Relaxed crystal structures

AlTe (R-3m), relaxed in r2SCAN+rVV10:
{"group": "R-3m", "cell": {"a": 4.097, "c": 25.964}, "sites": [["Al", "6c", 0, 0, 0.0491], ["Te", "6c", 0, 0, 0.2358]]}
